Relaxed structures from a DFT study of an adlayer of MeCp on Si-terminated HfSi(210) (axes b < c < a)

They can include metastable forms and reference structures, such as a clean host or a free molecule. Learned potentials proposed many of the starting structures, and made any amorphous part.

A slab (C6H7Hf24Si24), relaxed in rev-vdW-DF2 with the first 20 atoms held:
61
Lattice="11.48 0 0 -4.7718 9.3161 0 0 0 25" pbc="T T F"
Si 0.788 1.233 6
Si 4.815 4.577 6
Si -1.598 5.891 6
Si 2.429 9.235 6
Hf 9.566 1.217 6.156
Hf 3.223 2.393 6.156
Hf 7.18 5.875 6.156
Hf 0.837 7.051 6.156
Hf 6.514 2.595 6.669
Hf 0.172 3.771 6.669
Hf 4.129 7.253 6.669
Hf -2.214 8.428 6.669
Si 4.923 0.411 6.825
Si 8.95 3.754 6.825
Si 2.537 5.069 6.825
Si 6.564 8.412 6.825
Si 2.329 3.303 8.543
Si 7.395 4.618 8.543
Si -0.057 7.961 8.543
Si 5.009 9.276 8.543
Hf 4.689 4.612 8.735
Hf 0.74 1.116 8.757
Hf -1.641 5.768 8.753
Hf 2.31 9.253 8.778
Hf 4.031 1.349 9.233
Hf 1.643 5.997 9.209
Hf 6.8 7.14 9.224
Hf 9.181 2.484 9.26
Si 0.075 3.755 9.346
Si -2.306 8.425 9.34
Si 6.462 2.526 9.353
Si 4.095 7.156 9.485
Hf 2.238 3.344 11.176
Hf 7.395 4.534 11.184
Hf -0.13 8.008 11.169
Hf 4.989 9.214 11.198
Si 4.949 3.333 11.285
Si -0.141 2.086 11.373
Si -2.521 6.753 11.354
Si 2.597 7.979 11.398
Hf 1.606 0.1 11.612
Hf 6.75 1.245 11.615
Hf -0.809 4.747 11.611
Si 6.681 7.258 11.949
Si 1.536 5.883 11.957
Si 4.008 1.22 12.055
Si 9.039 2.546 12.077
Hf 4.354 5.836 12.222
H 5.652 3.699 14.24
H 2.958 3.854 14.272
C 5.065 4.61 14.316
C 3.648 4.694 14.318
C 5.581 5.923 14.473
C 3.299 6.067 14.474
H 3.71 8.848 14.497
H 5.489 8.753 14.471
H 6.632 6.184 14.562
H 2.292 6.465 14.582
C 4.493 6.838 14.57
C 4.578 8.297 14.89
H 4.604 8.45 15.982

A slab (C6H7Hf24Si24), relaxed in rev-vdW-DF2 with the first 20 atoms held:
61
Lattice="11.48 0 0 -4.7718 9.3161 0 0 0 25" pbc="T T F"
Si 0.788 1.233 6
Si 4.815 4.577 6
Si -1.598 5.891 6
Si 2.429 9.235 6
Hf 9.566 1.217 6.156
Hf 3.223 2.393 6.156
Hf 7.18 5.875 6.156
Hf 0.837 7.051 6.156
Hf 6.514 2.595 6.669
Hf 0.172 3.771 6.669
Hf 4.129 7.253 6.669
Hf -2.214 8.428 6.669
Si 4.923 0.411 6.825
Si 8.95 3.754 6.825
Si 2.537 5.069 6.825
Si 6.564 8.412 6.825
Si 2.329 3.303 8.543
Si 7.395 4.618 8.543
Si -0.057 7.961 8.543
Si 5.009 9.276 8.543
Hf 2.304 9.27 8.738
Hf 0.747 1.11 8.75
Hf 4.696 4.595 8.779
Hf -1.646 5.773 8.756
Hf 4.028 1.34 9.206
Hf 9.185 2.482 9.222
Hf 1.646 6.008 9.235
Si 0.08 3.767 9.34
Hf 6.795 7.14 9.258
Si -2.31 8.413 9.343
Si 4.076 7.185 9.358
Si 6.479 2.497 9.488
Hf 2.257 3.351 11.168
Hf 7.376 4.557 11.195
Hf -0.149 8.002 11.173
Hf 5.011 9.196 11.193
Si -0.137 2.098 11.341
Si 2.563 7.996 11.301
Si 4.984 3.321 11.4
Si -2.524 6.745 11.369
Hf 1.578 0.092 11.604
Hf -0.781 4.759 11.612
Hf 4.367 5.904 11.62
Si 3.922 1.228 11.956
Si 9.062 2.597 11.951
Si 1.621 5.878 12.054
Si 6.661 7.201 12.075
Hf 6.733 1.176 12.246
H 5.101 9.15 14.14
H 2.519 8.048 14.309
C 5.737 0.332 14.396
H 0.04 9.08 14.383
C 2.273 9.107 14.362
C 7.986 0.849 14.482
H 10.025 1.578 14.488
C 5.855 1.748 14.499
C 7.241 2.065 14.549
H 5.036 2.46 14.564
C 9.451 0.671 14.727
H 7.662 3.059 14.675
H 9.626 0.429 15.789

A slab (C6H7Hf24Si24), relaxed in rev-vdW-DF2 with the first 20 atoms held:
61
Lattice="11.48 0 0 -4.7718 9.3161 0 0 0 25" pbc="T T F"
Si 0.788 1.233 6
Si 4.815 4.577 6
Si -1.598 5.891 6
Si 2.429 9.235 6
Hf 9.566 1.217 6.156
Hf 3.223 2.393 6.156
Hf 7.18 5.875 6.156
Hf 0.837 7.051 6.156
Hf 6.514 2.595 6.669
Hf 0.172 3.771 6.669
Hf 4.129 7.253 6.669
Hf -2.214 8.428 6.669
Si 4.923 0.411 6.825
Si 8.95 3.754 6.825
Si 2.537 5.069 6.825
Si 6.564 8.412 6.825
Si 2.329 3.303 8.543
Si 7.395 4.618 8.543
Si -0.057 7.961 8.543
Si 5.009 9.276 8.543
Hf 2.304 9.27 8.736
Hf 0.746 1.11 8.751
Hf 4.696 4.595 8.779
Hf -1.646 5.774 8.757
Hf 4.028 1.34 9.206
Hf 9.185 2.483 9.222
Hf 1.646 6.008 9.234
Si 0.079 3.768 9.34
Hf 6.795 7.141 9.26
Si -2.31 8.413 9.344
Si 4.076 7.185 9.357
Si 6.48 2.497 9.488
Hf 2.258 3.351 11.167
Hf 7.376 4.558 11.196
Hf -0.147 8.003 11.174
Hf 5.01 9.197 11.189
Si -0.136 2.098 11.343
Si 2.564 7.992 11.294
Si 4.986 3.321 11.4
Si -2.525 6.746 11.371
Hf 1.578 0.093 11.606
Hf -0.78 4.76 11.612
Hf 4.369 5.904 11.62
Si 3.922 1.228 11.954
Si 9.062 2.598 11.951
Si 1.622 5.878 12.055
Si 6.659 7.205 12.079
Hf 6.74 1.173 12.24
H 9.976 0.101 14.279
H 2.75 8.093 14.3
H 0.176 8.869 14.319
C 5.811 0.212 14.357
C 2.396 9.121 14.355
C 7.995 0.95 14.51
C 5.785 1.632 14.48
H 4.899 2.257 14.545
H 9.96 1.862 14.553
C 7.131 2.085 14.56
H 7.449 3.115 14.7
C 9.46 0.917 14.813
H 9.608 0.742 15.892

A slab (C6H7Hf24Si24), relaxed in rev-vdW-DF2 with the first 20 atoms held:
61
Lattice="11.48 0 0 -4.7718 9.3161 0 0 0 25" pbc="T T F"
Si 0.788 1.233 6
Si 4.815 4.577 6
Si -1.598 5.891 6
Si 2.429 9.235 6
Hf 9.566 1.217 6.156
Hf 3.223 2.393 6.156
Hf 7.18 5.875 6.156
Hf 0.837 7.051 6.156
Hf 6.514 2.595 6.669
Hf 0.172 3.771 6.669
Hf 4.129 7.253 6.669
Hf -2.214 8.428 6.669
Si 4.923 0.411 6.825
Si 8.95 3.754 6.825
Si 2.537 5.069 6.825
Si 6.564 8.412 6.825
Si 2.329 3.303 8.543
Si 7.395 4.618 8.543
Si -0.057 7.961 8.543
Si 5.009 9.276 8.543
Hf 2.303 9.269 8.74
Hf 0.746 1.11 8.752
Hf 4.696 4.595 8.778
Hf -1.646 5.772 8.756
Hf 4.028 1.338 9.207
Hf 9.186 2.482 9.223
Hf 1.646 6.01 9.234
Si 0.081 3.767 9.339
Hf 6.794 7.14 9.256
Si -2.312 8.412 9.344
Si 4.076 7.186 9.358
Si 6.48 2.497 9.486
Hf 2.257 3.349 11.168
Hf 7.376 4.55 11.198
Hf -0.15 8.001 11.175
Hf 5.01 9.194 11.184
Si 2.56 8.009 11.312
Si -0.133 2.095 11.351
Si 4.98 3.325 11.388
Si -2.526 6.742 11.369
Hf 1.58 0.089 11.609
Hf -0.78 4.757 11.611
Hf 4.364 5.907 11.62
Si 3.928 1.22 11.957
Si 9.073 2.596 11.952
Si 1.617 5.876 12.044
Si 6.66 7.202 12.071
Hf 6.731 1.195 12.257
H 2.951 7.256 14.324
C 5.992 0.173 14.44
H 4.457 8.217 14.377
C 7.41 0.07 14.504
C 7.926 1.394 14.514
C 5.639 1.555 14.457
H 4.633 1.961 14.503
C 6.841 2.312 14.487
H 6.917 3.396 14.527
H 0.527 8.65 14.453
H 8.978 1.65 14.606
C 3.429 8.144 14.767
H 3.497 7.975 15.855

A slab (C12H14Hf24Si24), relaxed in rev-vdW-DF2 with the first 20 atoms held:
74
Lattice="11.48 0 0 -4.7718 9.3161 0 0 0 25" pbc="T T F"
Si 0.788 1.233 6
Si 4.815 4.577 6
Si -1.598 5.891 6
Si 2.429 9.235 6
Hf 9.566 1.217 6.156
Hf 3.223 2.393 6.156
Hf 7.18 5.875 6.156
Hf 0.837 7.051 6.156
Hf 6.514 2.595 6.669
Hf 0.172 3.771 6.669
Hf 4.129 7.253 6.669
Hf -2.214 8.428 6.669
Si 4.923 0.411 6.825
Si 8.95 3.754 6.825
Si 2.537 5.069 6.825
Si 6.564 8.412 6.825
Si 2.329 3.303 8.543
Si 7.395 4.618 8.543
Si -0.057 7.961 8.543
Si 5.009 9.276 8.543
Hf 0.735 1.121 8.742
Hf 4.694 4.612 8.729
Hf -1.652 5.793 8.778
Hf 2.319 9.242 8.779
Hf 4.04 1.363 9.207
Hf 9.193 2.482 9.249
Hf 1.646 6 9.218
Hf 6.811 7.139 9.176
Si 6.476 2.519 9.343
Si 0.075 3.771 9.34
Si 4.097 7.151 9.491
Si -2.312 8.476 9.474
Hf 2.251 3.36 11.165
Hf 7.407 4.551 11.175
Hf -0.105 7.993 11.181
Hf 4.992 9.208 11.197
Si -0.143 2.091 11.28
Si 4.971 3.335 11.275
Si -2.516 6.791 11.398
Si 2.613 7.971 11.427
Hf 6.768 1.247 11.607
Hf -0.811 4.759 11.6
Si 6.643 7.166 11.842
Si 4.064 1.209 11.933
Si 1.551 5.875 11.978
Si 9.064 2.551 12.075
Hf 1.544 0.152 12.204
Hf 4.329 5.785 12.298
H 10.597 0.305 14.226
H 0.638 2.511 14.204
H 5.008 3.283 14.182
C 0.204 0.319 14.286
C 1.007 1.492 14.29
C 4.73 4.324 14.328
H 6.715 5.338 14.385
C 5.63 5.412 14.416
H -0.246 8.598 14.423
C 2.356 1.096 14.464
H 2.497 4.241 14.487
C 3.412 4.829 14.47
H -1.261 7.138 14.538
C -3.697 8.519 14.458
H 3.208 1.763 14.565
C 4.86 6.598 14.604
H 7.492 7.479 14.565
H 2.467 8.146 14.616
C -2.359 8.993 14.565
C 3.485 6.24 14.664
H 1.392 6.739 14.776
H 5.243 7.599 14.774
C -1.151 8.175 14.889
C 2.368 7.147 15.071
H -0.98 8.149 15.979
H 2.369 7.275 16.167

A slab (C12H14Hf24Si24), relaxed in rev-vdW-DF2 with the first 20 atoms held:
74
Lattice="11.48 0 0 -4.7718 9.3161 0 0 0 25" pbc="T T F"
Si 0.788 1.233 6
Si 4.815 4.577 6
Si -1.598 5.891 6
Si 2.429 9.235 6
Hf 9.566 1.217 6.156
Hf 3.223 2.393 6.156
Hf 7.18 5.875 6.156
Hf 0.837 7.051 6.156
Hf 6.514 2.595 6.669
Hf 0.172 3.771 6.669
Hf 4.129 7.253 6.669
Hf -2.214 8.428 6.669
Si 4.923 0.411 6.825
Si 8.95 3.754 6.825
Si 2.537 5.069 6.825
Si 6.564 8.412 6.825
Si 2.329 3.303 8.543
Si 7.395 4.618 8.543
Si -0.057 7.961 8.543
Si 5.009 9.276 8.543
Hf -1.651 5.779 8.742
Hf 2.308 9.27 8.729
Hf 0.734 1.135 8.777
Hf 4.705 4.584 8.779
Hf 4.032 1.341 9.217
Hf 9.197 2.48 9.175
Hf 1.654 6.021 9.207
Hf 6.807 7.14 9.249
Si 4.089 7.176 9.342
Si -2.311 8.428 9.34
Si 6.483 2.492 9.492
Si 0.074 3.817 9.474
Hf 2.28 3.334 11.181
Hf 7.377 4.548 11.196
Hf -0.136 8.017 11.165
Hf 5.021 9.207 11.174
Si -2.529 6.748 11.281
Si 2.585 7.991 11.272
Si -0.131 2.131 11.394
Si 4.999 3.312 11.426
Hf 1.574 0.1 11.6
Hf 4.38 5.903 11.606
Si 9.027 2.503 11.841
Si 1.677 5.865 11.933
Si 3.936 1.216 11.977
Si 6.678 7.207 12.075
Hf -0.841 4.805 12.2
Hf 6.713 1.123 12.298
H 8.213 4.944 14.226
H -1.751 7.155 14.207
H 2.611 7.927 14.172
C -2.18 4.961 14.283
C -1.38 6.136 14.29
C 2.337 8.968 14.324
C 8.014 0.736 14.414
H 9.098 0.656 14.381
H 2.145 3.929 14.414
C 5.794 0.163 14.468
H 1.129 2.469 14.52
C -1.306 3.846 14.451
C -0.029 5.742 14.461
H 0.103 8.896 14.483
C 7.25 1.924 14.607
H 9.887 2.805 14.556
H 4.856 3.481 14.629
C 0.031 4.323 14.558
H 0.821 6.411 14.563
C 5.872 1.572 14.665
H 3.78 2.073 14.772
H 7.637 2.923 14.778
C 1.24 3.504 14.877
C 4.755 2.478 15.075
H 1.409 3.47 15.967
H 4.75 2.595 16.172

A slab (C12H14Hf24Si24), relaxed in rev-vdW-DF2 with the first 20 atoms held:
74
Lattice="11.48 0 0 -4.7718 9.3161 0 0 0 25" pbc="T T F"
Si 0.788 1.233 6
Si 4.815 4.577 6
Si -1.598 5.891 6
Si 2.429 9.235 6
Hf 9.566 1.217 6.156
Hf 3.223 2.393 6.156
Hf 7.18 5.875 6.156
Hf 0.837 7.051 6.156
Hf 6.514 2.595 6.669
Hf 0.172 3.771 6.669
Hf 4.129 7.253 6.669
Hf -2.214 8.428 6.669
Si 4.923 0.411 6.825
Si 8.95 3.754 6.825
Si 2.537 5.069 6.825
Si 6.564 8.412 6.825
Si 2.329 3.303 8.543
Si 7.395 4.618 8.543
Si -0.057 7.961 8.543
Si 5.009 9.276 8.543
Hf -1.652 5.779 8.74
Hf 2.308 9.27 8.731
Hf 0.734 1.136 8.774
Hf 4.704 4.586 8.778
Hf 4.03 1.343 9.213
Hf 9.195 2.481 9.183
Hf 1.653 6.021 9.208
Hf 6.807 7.138 9.244
Si 4.09 7.177 9.344
Si -2.311 8.429 9.336
Si 6.481 2.492 9.491
Si 0.071 3.819 9.474
Hf 2.279 3.337 11.179
Hf 7.381 4.548 11.194
Hf -0.134 8.023 11.165
Hf 5.026 9.205 11.179
Si -2.526 6.749 11.275
Si 2.589 7.991 11.285
Si -0.133 2.134 11.389
Si 5.001 3.312 11.425
Hf 1.572 0.1 11.594
Hf 4.382 5.903 11.608
Si 9.02 2.495 11.859
Si 1.677 5.864 11.933
Si 3.922 1.226 11.968
Si 6.685 7.201 12.065
Hf -0.844 4.809 12.205
Hf 6.703 1.119 12.298
H 10.051 0.854 14.073
H 8.205 4.944 14.228
H -1.777 7.17 14.197
C -2.188 4.974 14.285
C -1.398 6.154 14.287
H 2.319 7.887 14.271
C 5.639 0.273 14.429
C 2.131 8.954 14.374
H -0.101 9.097 14.403
C 7.924 0.614 14.514
H 1.145 2.51 14.546
C -1.303 3.87 14.462
H 2.152 3.975 14.457
C -0.044 5.774 14.463
H 4.777 8.528 14.508
C 5.864 1.669 14.572
C 7.27 1.881 14.62
H 9.897 2.83 14.578
C 0.03 4.356 14.569
H 0.796 6.454 14.565
C 9.368 0.277 14.72
H 5.101 2.439 14.657
H 7.747 2.838 14.799
C 1.241 3.545 14.905
H 9.667 0.464 15.765
H 1.393 3.511 15.998

A slab (C12H14Hf24Si24), relaxed in rev-vdW-DF2 with the first 20 atoms held:
74
Lattice="11.48 0 0 -4.7718 9.3161 0 0 0 25" pbc="T T F"
Si 0.788 1.233 6
Si 4.815 4.577 6
Si -1.598 5.891 6
Si 2.429 9.235 6
Hf 9.566 1.217 6.156
Hf 3.223 2.393 6.156
Hf 7.18 5.875 6.156
Hf 0.837 7.051 6.156
Hf 6.514 2.595 6.669
Hf 0.172 3.771 6.669
Hf 4.129 7.253 6.669
Hf -2.214 8.428 6.669
Si 4.923 0.411 6.825
Si 8.95 3.754 6.825
Si 2.537 5.069 6.825
Si 6.564 8.412 6.825
Si 2.329 3.303 8.543
Si 7.395 4.618 8.543
Si -0.057 7.961 8.543
Si 5.009 9.276 8.543
Hf 4.692 4.609 8.735
Hf -1.645 5.773 8.739
Hf 0.728 1.142 8.785
Hf 2.318 9.257 8.767
Hf 4.025 1.351 9.235
Hf 9.181 2.483 9.219
Hf 1.655 6.015 9.176
Hf 6.817 7.139 9.207
Si 6.455 2.52 9.341
Si -2.303 8.438 9.342
Si 0.067 3.807 9.486
Si 4.107 7.158 9.475
Hf 2.258 3.336 11.197
Hf 7.398 4.527 11.174
Hf -0.105 8.016 11.169
Hf 5.007 9.228 11.18
Si 4.963 3.316 11.265
Si -2.505 6.741 11.294
Si -0.128 2.125 11.421
Si 2.624 7.965 11.398
Hf 1.607 0.107 11.608
Hf 6.738 1.22 11.594
Si 1.562 5.877 11.852
Si 6.698 7.252 11.91
Si 9.02 2.482 11.976
Si 4.012 1.214 12.063
Hf 4.388 5.815 12.192
Hf -0.898 4.788 12.313
H -3.132 7.483 14.133
H 3.178 3.693 14.206
H 5.86 3.716 14.158
C 3.8 4.584 14.264
C 5.221 4.591 14.255
C 5.65 5.929 14.444
H 5.365 8.749 14.445
C -1.177 3.717 14.528
H 8.204 4.494 14.494
C -2.208 4.701 14.483
C 3.368 5.927 14.459
C -1.604 5.989 14.541
H 6.679 6.257 14.543
H -1.318 2.641 14.573
H 1.047 3.924 14.642
C 0.072 4.394 14.566
C -0.203 5.79 14.563
H 2.347 6.261 14.586
H 0.509 6.606 14.634
C 4.509 6.771 14.565
H -1.555 8.137 14.623
H 3.588 8.722 14.56
C -2.262 7.31 14.787
C 4.51 8.228 14.905
H -2.611 7.363 15.832
H 4.582 8.37 15.997

A slab (C18H21Hf24Si24), relaxed in rev-vdW-DF2 with the first 20 atoms held:
87
Lattice="11.48 0 0 -4.7718 9.3161 0 0 0 25" pbc="T T F"
Si 0.788 1.233 6
Si 4.815 4.577 6
Si -1.598 5.891 6
Si 2.429 9.235 6
Hf 9.566 1.217 6.156
Hf 3.223 2.393 6.156
Hf 7.18 5.875 6.156
Hf 0.837 7.051 6.156
Hf 6.514 2.595 6.669
Hf 0.172 3.771 6.669
Hf 4.129 7.253 6.669
Hf -2.214 8.428 6.669
Si 4.923 0.411 6.825
Si 8.95 3.754 6.825
Si 2.537 5.069 6.825
Si 6.564 8.412 6.825
Si 2.329 3.303 8.543
Si 7.395 4.618 8.543
Si -0.057 7.961 8.543
Si 5.009 9.276 8.543
Hf -1.654 5.787 8.742
Hf 2.308 9.273 8.734
Hf 0.736 1.137 8.76
Hf 4.704 4.599 8.758
Hf 4.023 1.35 9.189
Hf 9.193 2.48 9.19
Hf 1.66 6.037 9.201
Hf 6.824 7.134 9.227
Si 4.096 7.189 9.342
Si -2.309 8.44 9.413
Si 6.475 2.489 9.467
Si 0.073 3.83 9.456
Hf 2.279 3.372 11.166
Hf 7.401 4.525 11.172
Hf -0.11 8.037 11.182
Hf 5.067 9.18 11.22
Si -0.131 2.147 11.282
Si -2.474 6.706 11.318
Si 2.613 8.035 11.317
Si 4.992 3.33 11.363
Hf 4.383 5.904 11.594
Hf 1.514 0.061 11.844
Si 3.88 1.249 11.894
Si 9.043 2.499 11.879
Si 1.691 5.905 11.912
Si 6.715 7.088 12
Hf 6.634 1.198 12.252
Hf -0.748 4.77 12.258
H 0.851 1.608 13.922
H 2.185 3.192 13.975
C 0.623 0.56 14.104
H 9.865 0.555 14.07
H 6.505 4.395 14.179
H 0.55 8.394 14.205
C 5.866 0.013 14.296
C 10.789 0.027 14.304
H -1.7 6.95 14.318
C 7.276 0.172 14.401
C 5.28 1.299 14.434
C -1.211 5.985 14.394
H 4.526 6.716 14.392
H 3.235 8.689 14.36
H 4.216 1.521 14.489
C -0.849 3.72 14.54
H 8.549 4.56 14.462
C -1.859 4.724 14.45
C 0.183 5.753 14.475
H 0.965 6.505 14.537
C 7.541 1.557 14.588
C 6.306 2.262 14.608
C 0.424 4.359 14.572
C -3.217 8.902 14.552
H -1.008 2.654 14.662
H -2.149 9.065 14.697
H 8.513 2.003 14.767
C 1.769 3.753 14.837
C 6.071 3.705 14.924
C 6.137 8.076 14.917
H 4.992 3.917 14.95
C -3.97 7.799 15.041
H 2.496 4.543 15.074
C 5.04 7.131 15.291
H 7.918 6.888 15.476
H 1.727 3.05 15.684
H 6.494 3.962 15.909
H 5.437 6.278 15.857
H 4.264 7.61 15.907

A slab (C18H21Hf24Si24), relaxed in rev-vdW-DF2 with the first 20 atoms held:
87
Lattice="11.48 0 0 -4.7718 9.3161 0 0 0 25" pbc="T T F"
Si 0.788 1.233 6
Si 4.815 4.577 6
Si -1.598 5.891 6
Si 2.429 9.235 6
Hf 9.566 1.217 6.156
Hf 3.223 2.393 6.156
Hf 7.18 5.875 6.156
Hf 0.837 7.051 6.156
Hf 6.514 2.595 6.669
Hf 0.172 3.771 6.669
Hf 4.129 7.253 6.669
Hf -2.214 8.428 6.669
Si 4.923 0.411 6.825
Si 8.95 3.754 6.825
Si 2.537 5.069 6.825
Si 6.564 8.412 6.825
Si 2.329 3.303 8.543
Si 7.395 4.618 8.543
Si -0.057 7.961 8.543
Si 5.009 9.276 8.543
Hf -1.647 5.78 8.737
Hf 0.735 1.144 8.764
Hf 4.707 4.583 8.764
Hf 2.321 9.248 8.758
Hf 4.031 1.355 9.207
Hf 9.198 2.48 9.168
Hf 1.656 6.024 9.188
Hf 6.817 7.136 9.206
Si -2.311 8.437 9.325
Si 6.489 2.489 9.488
Si 0.064 3.814 9.462
Si 4.113 7.148 9.48
Hf 2.245 3.345 11.167
Hf 7.377 4.554 11.199
Hf -0.133 8.033 11.156
Hf 5.001 9.222 11.181
Si 4.97 3.332 11.333
Si -2.507 6.748 11.296
Si 2.597 7.989 11.337
Si -0.157 2.131 11.376
Hf 1.57 0.114 11.567
Si 8.977 2.462 11.823
Si 1.576 5.883 11.883
Si 6.701 7.258 11.911
Si 3.918 1.248 11.969
Hf -0.889 4.739 12.229
Hf 6.635 1.139 12.336
Hf 4.388 5.87 12.256
H 1.874 3.189 14.041
H 3.862 3.458 14.071
H -1.002 8.565 14.087
H 6.408 4.244 14.165
C 4.2 4.472 14.244
H 8.155 4.645 14.221
H 1.977 7.863 14.162
H 8.878 0.231 14.251
C -2.247 4.684 14.296
C 5.559 4.906 14.283
C 1.941 8.932 14.339
C 7.832 0.5 14.377
H 9.891 2.531 14.443
C -1.348 3.589 14.415
C -1.485 5.871 14.386
H -1.878 6.878 14.353
H 7.579 7.078 14.381
C 3.387 5.593 14.529
C 5.541 0.357 14.638
C -0.032 4.088 14.58
C -0.128 5.511 14.558
C 7.335 1.802 14.651
H 2.317 5.578 14.652
H 0.664 6.232 14.716
C 5.584 6.279 14.654
C 4.241 6.704 14.749
C 5.931 1.705 14.799
H 7.921 2.691 14.834
C 1.144 3.206 14.866
C -0.59 9.134 14.936
H 0.808 2.167 15
H 3.474 0.635 15.143
H 5.268 2.507 15.097
C 6.751 7.095 15.103
H 3.937 7.69 15.072
H 6.46 8.147 15.242
H 1.678 3.518 15.777
H -0.559 8.471 15.816
H 7.131 6.709 16.064

A slab (C18H21Hf24Si24), relaxed in rev-vdW-DF2 with the first 20 atoms held:
87
Lattice="11.48 0 0 -4.7718 9.3161 0 0 0 25" pbc="T T F"
Si 0.788 1.233 6
Si 4.815 4.577 6
Si -1.598 5.891 6
Si 2.429 9.235 6
Hf 9.566 1.217 6.156
Hf 3.223 2.393 6.156
Hf 7.18 5.875 6.156
Hf 0.837 7.051 6.156
Hf 6.514 2.595 6.669
Hf 0.172 3.771 6.669
Hf 4.129 7.253 6.669
Hf -2.214 8.428 6.669
Si 4.923 0.411 6.825
Si 8.95 3.754 6.825
Si 2.537 5.069 6.825
Si 6.564 8.412 6.825
Si 2.329 3.303 8.543
Si 7.395 4.618 8.543
Si -0.057 7.961 8.543
Si 5.009 9.276 8.543
Hf -1.644 5.779 8.737
Hf 0.738 1.142 8.765
Hf 4.708 4.582 8.763
Hf 2.323 9.247 8.758
Hf 4.033 1.355 9.208
Hf 9.201 2.479 9.168
Hf 1.658 6.024 9.189
Hf 6.821 7.136 9.206
Si -2.307 8.436 9.326
Si 6.493 2.489 9.487
Si 0.068 3.814 9.463
Si 4.118 7.148 9.479
Hf 2.255 3.345 11.167
Hf 7.386 4.554 11.198
Hf -0.123 8.032 11.157
Hf 5.009 9.223 11.181
Si 4.98 3.33 11.331
Si -2.496 6.747 11.299
Si 2.608 7.988 11.335
Si -0.146 2.131 11.378
Hf 1.582 0.116 11.569
Si 8.991 2.469 11.823
Si 1.594 5.883 11.885
Si 6.712 7.262 11.908
Si 3.932 1.247 11.973
Hf -0.866 4.742 12.233
Hf 6.654 1.139 12.332
Hf 4.408 5.87 12.254
H 1.875 3.113 14.046
H 3.889 3.456 14.068
H -0.971 8.573 14.098
H 8.916 0.223 14.231
H 6.441 4.233 14.153
C 4.233 4.469 14.239
H 8.191 4.646 14.225
H 2.013 7.858 14.158
C -2.211 4.685 14.303
C 5.594 4.898 14.275
C 1.979 8.927 14.334
C 7.871 0.494 14.363
C -1.31 3.59 14.422
C -1.449 5.872 14.392
H -1.843 6.879 14.358
H 7.605 7.104 14.354
H 9.93 2.532 14.451
C 3.426 5.593 14.53
C 5.581 0.353 14.64
C 7.377 1.797 14.64
C 0.005 4.09 14.591
C -0.093 5.513 14.566
H 2.356 5.582 14.655
H 0.701 6.234 14.725
C 5.626 6.269 14.653
C 5.974 1.702 14.797
H 7.965 2.685 14.818
C 4.286 6.699 14.752
C 1.178 3.209 14.895
C -0.549 9.133 14.947
H 0.828 2.191 15.122
H 5.312 2.504 15.098
C 6.798 7.078 15.101
H 3.986 7.686 15.079
H 3.521 0.635 15.166
H 6.499 8.119 15.295
H 1.75 3.577 15.76
H -0.512 8.463 15.822
H 7.214 6.657 16.032

A slab (C18H21Hf24Si24), relaxed in rev-vdW-DF2 with the first 20 atoms held:
87
Lattice="11.48 0 0 -4.7718 9.3161 0 0 0 25" pbc="T T F"
Si 0.788 1.233 6
Si 4.815 4.577 6
Si -1.598 5.891 6
Si 2.429 9.235 6
Hf 9.566 1.217 6.156
Hf 3.223 2.393 6.156
Hf 7.18 5.875 6.156
Hf 0.837 7.051 6.156
Hf 6.514 2.595 6.669
Hf 0.172 3.771 6.669
Hf 4.129 7.253 6.669
Hf -2.214 8.428 6.669
Si 4.923 0.411 6.825
Si 8.95 3.754 6.825
Si 2.537 5.069 6.825
Si 6.564 8.412 6.825
Si 2.329 3.303 8.543
Si 7.395 4.618 8.543
Si -0.057 7.961 8.543
Si 5.009 9.276 8.543
Hf 0.734 1.129 8.73
Hf 4.693 4.609 8.74
Hf -1.651 5.798 8.757
Hf 2.323 9.249 8.767
Hf 4.047 1.378 9.216
Hf 9.205 2.474 9.211
Hf 1.642 6.006 9.205
Hf 6.814 7.14 9.185
Si 6.481 2.524 9.347
Si 0.072 3.79 9.399
Si 4.096 7.143 9.483
Si -2.311 8.492 9.458
Hf 2.266 3.375 11.178
Hf 7.448 4.519 11.207
Hf -0.095 8.02 11.166
Hf 5.015 9.181 11.179
Si -0.118 2.081 11.258
Si 4.988 3.372 11.342
Si -2.522 6.817 11.285
Si 2.619 7.973 11.397
Hf 6.761 1.238 11.606
Hf -0.872 4.743 11.827
Si 4.065 1.227 11.935
Si 1.528 5.896 11.938
Si 6.649 7.141 11.866
Si 9.099 2.43 11.964
Hf 1.567 0.153 12.197
Hf 4.277 5.836 12.356
H 7.607 5.031 13.625
H -1.5 6.237 13.892
H 6.894 2.162 14.144
H 0.461 2.463 14.1
C 8.497 4.569 14.068
C -1.68 5.178 14.082
H -0.474 8.056 14.097
H 10.646 0.136 14.204
C 0.93 1.493 14.222
C 0.245 0.252 14.269
C 2.306 1.237 14.425
H 5 3.526 14.374
H 2.397 4.241 14.442
H 3.092 1.982 14.512
C 4.618 4.538 14.469
C 3.25 4.915 14.483
H 1.981 8.12 14.477
C -3.558 8.544 14.491
C 5.392 5.717 14.611
C 3.172 6.33 14.645
H -3.753 7.486 14.645
C -2.276 9.155 14.597
H 6.464 5.763 14.745
H 1.043 6.625 14.682
C 4.503 6.819 14.683
C 8.541 3.386 14.841
C -0.839 4.331 14.857
H 4.78 7.856 14.852
C 1.966 7.139 14.977
C -0.98 8.511 14.967
C 7.431 2.417 15.089
H 0.186 4.549 15.153
C -1.616 3.244 15.305
H -0.282 9.258 15.373
H 7.808 1.478 15.52
H -1.125 7.721 15.718
H 6.665 2.82 15.773
H 10.224 2.413 15.912
H 1.925 7.313 16.067
